Relaxed structures from a DFT study of RhI adsorbed on Si-terminated MnP-type RhSi(011) (axes b < a < c)

They can include metastable forms and reference structures, such as a clean host or a free molecule. Learned potentials proposed many of the starting structures, and made any amorphous part.

A slab (IRh49Si48), relaxed in rev-vdW-DF2 with the first 48 atoms held:
98
Lattice="13.2151 0 0 -5.5688 11.9845 0 0 0 22.5" pbc="T T F"
Si 12.645 1.027 6
Si 5.431 1.414 6
Si 7.949 4.023 6
Si 0.735 4.41 6
Si 3.253 7.019 6
Si 9.255 7.406 6
Si -1.443 10.016 6
Si 4.559 10.403 6
Rh 10.353 0.718 6.726
Rh 1.421 2.201 6.726
Rh 5.657 3.714 6.726
Rh 9.94 5.197 6.726
Rh 0.961 6.71 6.726
Rh 5.244 8.194 6.726
Rh -3.735 9.707 6.726
Rh 0.548 11.19 6.726
Rh 3.475 0.243 6.992
Rh 7.711 1.756 6.992
Rh -1.221 3.239 6.992
Rh 3.015 4.752 6.992
Rh 7.298 6.235 6.992
Rh -1.681 7.748 6.992
Rh 2.602 9.231 6.992
Rh 6.838 10.744 6.992
Si 3.701 2.543 7.718
Si 9.702 2.93 7.718
Si -0.995 5.539 7.718
Si 5.006 5.926 7.718
Si 7.524 8.535 7.718
Si 0.31 8.922 7.718
Si 2.828 11.531 7.718
Si -4.386 11.918 7.718
Si 0.161 2.173 8.795
Si 6.162 2.559 8.795
Si 8.68 5.169 8.795
Si 1.466 5.556 8.795
Si 3.984 8.165 8.795
Si -3.23 8.552 8.795
Si -0.712 11.161 8.795
Si 5.289 11.548 8.795
Rh 6.848 0.35 9.521
Rh 11.084 1.863 9.521
Rh 2.152 3.346 9.521
Rh 6.388 4.859 9.521
Rh -2.544 6.343 9.521
Rh 1.692 7.856 9.521
Rh 5.975 9.339 9.521
Rh -3.004 10.852 9.521
Rh 4.223 1.395 9.738
Rh 8.454 2.935 9.744
Rh -0.472 4.394 9.726
Rh 3.746 5.917 9.733
Rh 8.043 7.376 9.744
Rh -0.95 8.91 9.737
Rh 3.348 10.382 9.737
Rh 7.574 11.908 9.736
Si 9.13 0.708 10.476
Si 1.933 1.08 10.488
Si 4.424 3.707 10.481
Si 10.468 4.08 10.503
Si -0.266 6.701 10.497
Si 5.751 7.069 10.504
Si 8.262 9.683 10.499
Si 1.057 10.07 10.491
Si 0.928 3.461 11.644
Si 6.98 3.787 11.636
Si 9.432 6.455 11.584
Si -2.366 9.82 11.641
Si 5.62 0.472 11.664
Si 11.711 0.793 11.659
Si 2.324 6.807 11.67
Si 4.745 9.451 11.662
Rh -1.689 7.603 12.235
Rh 3.322 0.188 12.284
Rh 7.713 1.574 12.252
Rh -1.377 3.166 12.265
Rh 3.022 4.593 12.262
Rh 7.137 6.145 12.331
Rh 2.443 9.161 12.28
Rh 6.845 10.568 12.253
Rh 0.72 1.181 12.508
Rh 5.016 2.65 12.504
Rh 9.165 4.138 12.465
Rh 0.33 5.624 12.499
Rh 4.553 7.17 12.529
Rh -0.146 10.175 12.514
Rh 4.151 11.631 12.496
Rh 8.861 8.691 12.598
Si 1.848 11.343 13.05
Si 9.942 1.956 13.05
Si 2.711 2.365 13.053
Si 5.239 4.945 13.079
Si 0.532 7.937 13.06
Si 6.54 8.361 13.076
Si -4.145 10.982 13.068
Si -1.825 5.207 13.329
Rh 9.609 6.358 13.924
I -3.233 8.403 15.454

A slab (IRh49Si48), relaxed in rev-vdW-DF2 with the first 48 atoms held:
98
Lattice="13.2151 0 0 -5.5688 11.9845 0 0 0 22.5" pbc="T T F"
Si 12.645 1.027 6
Si 5.431 1.414 6
Si 7.949 4.023 6
Si 0.735 4.41 6
Si 3.253 7.019 6
Si 9.255 7.406 6
Si -1.443 10.016 6
Si 4.559 10.403 6
Rh 10.353 0.718 6.726
Rh 1.421 2.201 6.726
Rh 5.657 3.714 6.726
Rh 9.94 5.197 6.726
Rh 0.961 6.71 6.726
Rh 5.244 8.194 6.726
Rh -3.735 9.707 6.726
Rh 0.548 11.19 6.726
Rh 3.475 0.243 6.992
Rh 7.711 1.756 6.992
Rh -1.221 3.239 6.992
Rh 3.015 4.752 6.992
Rh 7.298 6.235 6.992
Rh -1.681 7.748 6.992
Rh 2.602 9.231 6.992
Rh 6.838 10.744 6.992
Si 3.701 2.543 7.718
Si 9.702 2.93 7.718
Si -0.995 5.539 7.718
Si 5.006 5.926 7.718
Si 7.524 8.535 7.718
Si 0.31 8.922 7.718
Si 2.828 11.531 7.718
Si -4.386 11.918 7.718
Si 0.161 2.173 8.795
Si 6.162 2.559 8.795
Si 8.68 5.169 8.795
Si 1.466 5.556 8.795
Si 3.984 8.165 8.795
Si -3.23 8.552 8.795
Si -0.712 11.161 8.795
Si 5.289 11.548 8.795
Rh 6.848 0.35 9.521
Rh 11.084 1.863 9.521
Rh 2.152 3.346 9.521
Rh 6.388 4.859 9.521
Rh -2.544 6.343 9.521
Rh 1.692 7.856 9.521
Rh 5.975 9.339 9.521
Rh -3.004 10.852 9.521
Rh 4.224 1.396 9.733
Rh 8.441 2.917 9.737
Rh -0.464 4.409 9.744
Rh 3.736 5.908 9.744
Rh 8.043 7.392 9.736
Rh -0.949 8.914 9.726
Rh 3.348 10.383 9.737
Rh 7.569 11.908 9.738
Si 9.123 0.708 10.492
Si 1.934 1.08 10.481
Si 4.424 3.7 10.504
Si 10.447 4.084 10.476
Si -0.274 6.719 10.503
Si 5.736 7.079 10.5
Si 8.248 9.698 10.487
Si 1.056 10.073 10.496
Si 0.929 3.432 11.636
Si 2.316 6.779 11.584
Si 4.77 9.483 11.641
Si -2.384 9.791 11.645
Si 5.63 0.483 11.67
Si 11.711 0.801 11.664
Si 7.009 3.791 11.662
Si 9.436 6.461 11.659
Rh 2.473 9.162 12.235
Rh 3.328 0.182 12.262
Rh 7.715 1.581 12.28
Rh -1.387 3.164 12.252
Rh 3.002 4.568 12.331
Rh 7.136 6.167 12.254
Rh -1.681 7.576 12.265
Rh 6.853 10.582 12.283
Rh 0.726 1.172 12.504
Rh 5.02 2.656 12.528
Rh 9.235 4.172 12.496
Rh 0.327 5.562 12.465
Rh 8.85 8.64 12.508
Rh -0.171 10.16 12.498
Rh 4.156 11.646 12.515
Rh 4.585 7.205 12.597
Si 9.944 1.962 13.05
Si 2.714 2.341 13.079
Si 5.263 4.96 13.076
Si -1.979 5.347 13.051
Si 6.573 8.36 13.069
Si -4.13 10.946 13.053
Si 1.841 11.318 13.059
Si 0.361 8.03 13.327
Rh 2.154 6.898 13.924
I 3.85 8.095 15.456

A slab (IRh49Si48), relaxed in rev-vdW-DF2 with the first 48 atoms held:
98
Lattice="13.2151 0 0 -5.5688 11.9845 0 0 0 22.5" pbc="T T F"
Si 12.645 1.027 6
Si 5.431 1.414 6
Si 7.949 4.023 6
Si 0.735 4.41 6
Si 3.253 7.019 6
Si 9.255 7.406 6
Si -1.443 10.016 6
Si 4.559 10.403 6
Rh 10.353 0.718 6.726
Rh 1.421 2.201 6.726
Rh 5.657 3.714 6.726
Rh 9.94 5.197 6.726
Rh 0.961 6.71 6.726
Rh 5.244 8.194 6.726
Rh -3.735 9.707 6.726
Rh 0.548 11.19 6.726
Rh 3.475 0.243 6.992
Rh 7.711 1.756 6.992
Rh -1.221 3.239 6.992
Rh 3.015 4.752 6.992
Rh 7.298 6.235 6.992
Rh -1.681 7.748 6.992
Rh 2.602 9.231 6.992
Rh 6.838 10.744 6.992
Si 3.701 2.543 7.718
Si 9.702 2.93 7.718
Si -0.995 5.539 7.718
Si 5.006 5.926 7.718
Si 7.524 8.535 7.718
Si 0.31 8.922 7.718
Si 2.828 11.531 7.718
Si -4.386 11.918 7.718
Si 0.161 2.173 8.795
Si 6.162 2.559 8.795
Si 8.68 5.169 8.795
Si 1.466 5.556 8.795
Si 3.984 8.165 8.795
Si -3.23 8.552 8.795
Si -0.712 11.161 8.795
Si 5.289 11.548 8.795
Rh 6.848 0.35 9.521
Rh 11.084 1.863 9.521
Rh 2.152 3.346 9.521
Rh 6.388 4.859 9.521
Rh -2.544 6.343 9.521
Rh 1.692 7.856 9.521
Rh 5.975 9.339 9.521
Rh -3.004 10.852 9.521
Rh 4.22 1.383 9.743
Rh 8.442 2.917 9.738
Rh -0.475 4.39 9.737
Rh 3.751 5.915 9.736
Rh 8.046 7.388 9.738
Rh -0.938 8.928 9.744
Rh 3.351 10.386 9.726
Rh 7.569 11.909 9.733
Si 9.126 0.708 10.497
Si 1.927 1.077 10.503
Si 4.439 3.69 10.501
Si 10.449 4.078 10.492
Si -0.262 6.7 10.476
Si 5.756 7.073 10.487
Si 8.248 9.699 10.481
Si 1.076 10.073 10.502
Si 5.609 0.464 11.584
Si 7.027 3.827 11.64
Si 4.752 9.454 11.644
Si -2.412 9.779 11.635
Si 11.717 0.815 11.67
Si 0.922 3.46 11.663
Si 9.443 6.464 11.664
Si 2.319 6.786 11.659
Rh 7.703 1.61 12.237
Rh 3.315 0.154 12.329
Rh -1.38 3.169 12.28
Rh 3.022 4.576 12.254
Rh 7.145 6.181 12.282
Rh -1.678 7.566 12.252
Rh 2.446 9.158 12.263
Rh 6.846 10.586 12.263
Rh 0.73 1.178 12.528
Rh 9.246 4.183 12.515
Rh 0.329 5.639 12.496
Rh 4.542 7.174 12.507
Rh 8.84 8.643 12.504
Rh -0.226 10.131 12.464
Rh 4.154 11.617 12.498
Rh 5.039 2.701 12.601
Si 9.924 1.945 13.06
Si 2.718 2.369 13.076
Si 5.247 4.991 13.067
Si -1.975 5.351 13.05
Si 0.55 7.949 13.05
Si 6.535 8.358 13.053
Si -4.153 10.938 13.079
Si 1.997 11.2 13.326
Rh 5.784 0.364 13.924
I 6.151 2.399 15.464

A slab (IRh49Si48), relaxed in rev-vdW-DF2 with the first 48 atoms held:
98
Lattice="13.2151 0 0 -5.5688 11.9845 0 0 0 22.5" pbc="T T F"
Si 12.645 1.027 6
Si 5.431 1.414 6
Si 7.949 4.023 6
Si 0.735 4.41 6
Si 3.253 7.019 6
Si 9.255 7.406 6
Si -1.443 10.016 6
Si 4.559 10.403 6
Rh 10.353 0.718 6.726
Rh 1.421 2.201 6.726
Rh 5.657 3.714 6.726
Rh 9.94 5.197 6.726
Rh 0.961 6.71 6.726
Rh 5.244 8.194 6.726
Rh -3.735 9.707 6.726
Rh 0.548 11.19 6.726
Rh 3.475 0.243 6.992
Rh 7.711 1.756 6.992
Rh -1.221 3.239 6.992
Rh 3.015 4.752 6.992
Rh 7.298 6.235 6.992
Rh -1.681 7.748 6.992
Rh 2.602 9.231 6.992
Rh 6.838 10.744 6.992
Si 3.701 2.543 7.718
Si 9.702 2.93 7.718
Si -0.995 5.539 7.718
Si 5.006 5.926 7.718
Si 7.524 8.535 7.718
Si 0.31 8.922 7.718
Si 2.828 11.531 7.718
Si -4.386 11.918 7.718
Si 0.161 2.173 8.795
Si 6.162 2.559 8.795
Si 8.68 5.169 8.795
Si 1.466 5.556 8.795
Si 3.984 8.165 8.795
Si -3.23 8.552 8.795
Si -0.712 11.161 8.795
Si 5.289 11.548 8.795
Rh 6.848 0.35 9.521
Rh 11.084 1.863 9.521
Rh 2.152 3.346 9.521
Rh 6.388 4.859 9.521
Rh -2.544 6.343 9.521
Rh 1.692 7.856 9.521
Rh 5.975 9.339 9.521
Rh -3.004 10.852 9.521
Rh 4.224 1.395 9.736
Rh 8.444 2.917 9.731
Rh -0.471 4.395 9.74
Rh 8.048 7.392 9.73
Rh -0.95 8.911 9.732
Rh 3.343 10.374 9.72
Rh 7.568 11.906 9.743
Rh 3.765 5.941 9.766
Si 9.131 0.699 10.498
Si 1.934 1.079 10.488
Si 4.436 3.702 10.478
Si 10.447 4.078 10.484
Si -0.283 6.703 10.485
Si 5.776 7.083 10.52
Si 8.251 9.699 10.504
Si 1.041 10.081 10.491
Si 2.261 6.751 11.613
Si 4.746 9.475 11.573
Si 5.627 0.464 11.677
Si 11.71 0.814 11.657
Si 0.922 3.457 11.661
Si 7.012 3.802 11.662
Si 9.439 6.459 11.653
Si -2.366 9.797 11.673
Rh 3.009 4.546 12.249
Rh 2.445 9.145 12.235
Rh 3.321 0.172 12.276
Rh 7.719 1.586 12.259
Rh -1.377 3.179 12.27
Rh 7.133 6.183 12.284
Rh -1.675 7.581 12.273
Rh 6.82 10.587 12.272
Rh 0.72 1.175 12.503
Rh 5.027 2.648 12.501
Rh 9.234 4.171 12.505
Rh 0.319 5.642 12.508
Rh 4.428 7.106 12.475
Rh 8.855 8.624 12.505
Rh -0.137 10.161 12.536
Rh 4.168 11.681 12.587
Si -4.166 10.934 13.048
Si 9.946 1.975 13.079
Si 2.718 2.343 13.059
Si 5.249 4.953 13.062
Si -1.993 5.352 13.056
Si 0.539 7.942 13.088
Si 1.863 11.342 13.084
Si 6.661 8.277 13.291
Rh 4.81 9.347 13.927
I 3.357 7.685 15.302

A slab (IRh49Si48), relaxed in rev-vdW-DF2 with the first 48 atoms held:
98
Lattice="13.2151 0 0 -5.5688 11.9845 0 0 0 22.5" pbc="T T F"
Si 12.645 1.027 6
Si 5.431 1.414 6
Si 7.949 4.023 6
Si 0.735 4.41 6
Si 3.253 7.019 6
Si 9.255 7.406 6
Si -1.443 10.016 6
Si 4.559 10.403 6
Rh 10.353 0.718 6.726
Rh 1.421 2.201 6.726
Rh 5.657 3.714 6.726
Rh 9.94 5.197 6.726
Rh 0.961 6.71 6.726
Rh 5.244 8.194 6.726
Rh -3.735 9.707 6.726
Rh 0.548 11.19 6.726
Rh 3.475 0.243 6.992
Rh 7.711 1.756 6.992
Rh -1.221 3.239 6.992
Rh 3.015 4.752 6.992
Rh 7.298 6.235 6.992
Rh -1.681 7.748 6.992
Rh 2.602 9.231 6.992
Rh 6.838 10.744 6.992
Si 3.701 2.543 7.718
Si 9.702 2.93 7.718
Si -0.995 5.539 7.718
Si 5.006 5.926 7.718
Si 7.524 8.535 7.718
Si 0.31 8.922 7.718
Si 2.828 11.531 7.718
Si -4.386 11.918 7.718
Si 0.161 2.173 8.795
Si 6.162 2.559 8.795
Si 8.68 5.169 8.795
Si 1.466 5.556 8.795
Si 3.984 8.165 8.795
Si -3.23 8.552 8.795
Si -0.712 11.161 8.795
Si 5.289 11.548 8.795
Rh 6.848 0.35 9.521
Rh 11.084 1.863 9.521
Rh 2.152 3.346 9.521
Rh 6.388 4.859 9.521
Rh -2.544 6.343 9.521
Rh 1.692 7.856 9.521
Rh 5.975 9.339 9.521
Rh -3.004 10.852 9.521
Rh 4.214 1.388 9.741
Rh 8.444 2.92 9.733
Rh -0.473 4.39 9.74
Rh 3.753 5.925 9.745
Rh 8.05 7.385 9.731
Rh -0.952 8.916 9.734
Rh 7.566 11.917 9.697
Rh 3.356 10.388 9.751
Si 8.281 9.702 10.424
Si 9.13 0.697 10.507
Si 1.929 1.067 10.495
Si 4.428 3.703 10.481
Si 10.45 4.075 10.484
Si -0.266 6.702 10.479
Si 5.764 7.072 10.506
Si 1.056 10.07 10.487
Si 11.702 0.811 11.613
Si 5.591 0.454 11.666
Si 0.919 3.455 11.67
Si 7.008 3.789 11.663
Si 9.426 6.441 11.655
Si 2.317 6.791 11.667
Si 4.745 9.423 11.661
Si -2.427 9.789 11.687
Rh 6.811 10.572 12.068
Rh -1.686 7.574 12.248
Rh 3.288 0.142 12.297
Rh 7.709 1.57 12.251
Rh -1.382 3.158 12.279
Rh 3.016 4.575 12.266
Rh 7.122 6.148 12.286
Rh 2.436 9.157 12.275
Rh 8.795 8.605 12.431
Rh 0.705 1.145 12.497
Rh 5.008 2.631 12.499
Rh 9.238 4.16 12.507
Rh 0.318 5.637 12.498
Rh 4.55 7.18 12.524
Rh -0.17 10.151 12.499
Rh 4.16 11.611 12.598
Si 9.928 1.956 13.047
Si -1.983 5.344 13.039
Si 1.827 11.34 13.048
Si 2.701 2.329 13.055
Si 5.241 4.937 13.055
Si 0.543 7.941 13.05
Si 6.564 8.309 13.232
Si -4.188 10.878 13.216
Rh 7.307 9.994 14.579
I 5.072 11.047 15.291
